Relaxed surfaces of Hg3ZnS4 (P-43m)

Miller indices refer to the conventional cell with roughly a = 5.8 Å. A slab's termination, or an adsorbate's site, needn't be the most stable one. Unless it was free, the lattice is the bulk crystal's, which may come from another functional.

A (110) slab (15 Hg, 20 S and 5 Zn atoms), relaxed in r2SCAN+rVV10 with the first 16 atoms held:
40
Lattice="5.757 0 0 0 8.1416 0 0 0 32.586" pbc="T T F"
S 1.349 4.071 13.049
Hg 2.878 2.035 13.176
Hg 2.878 6.106 13.176
S 1.349 0 13.304
Zn 0 0 15.212
S 4.408 1.908 15.212
Hg 0 4.071 15.212
S 4.408 6.234 15.212
S 1.349 0 17.12
Hg 2.878 2.035 17.247
Hg 2.878 6.106 17.247
S 1.349 4.071 17.374
Hg 0 0 19.282
S 4.408 2.163 19.282
Zn 0 4.071 19.282
S 4.408 5.979 19.282
S 4.349 1.862 6.883
S 4.349 6.28 6.883
Hg 5.273 4.071 7.469
Zn 5.415 0 7.637
Hg 2.868 2.059 8.919
Hg 2.868 6.082 8.919
S 1.362 0 9.11
S 1.343 4.071 9.249
S 4.353 2.182 11.09
S 4.353 5.959 11.09
Zn 5.742 4.071 11.17
Hg 5.625 0 11.253
Hg 2.808 2.094 21.239
Hg 2.808 6.048 21.239
S 1.24 4.071 21.265
S 1.347 0 21.458
S 4.409 1.928 23.285
S 4.409 6.214 23.285
Zn 5.74 0 23.39
Hg 5.751 4.071 23.648
Hg 2.497 1.965 24.862
Hg 2.497 6.177 24.862
S 1.111 0 25.405
S 1.457 4.071 25.67
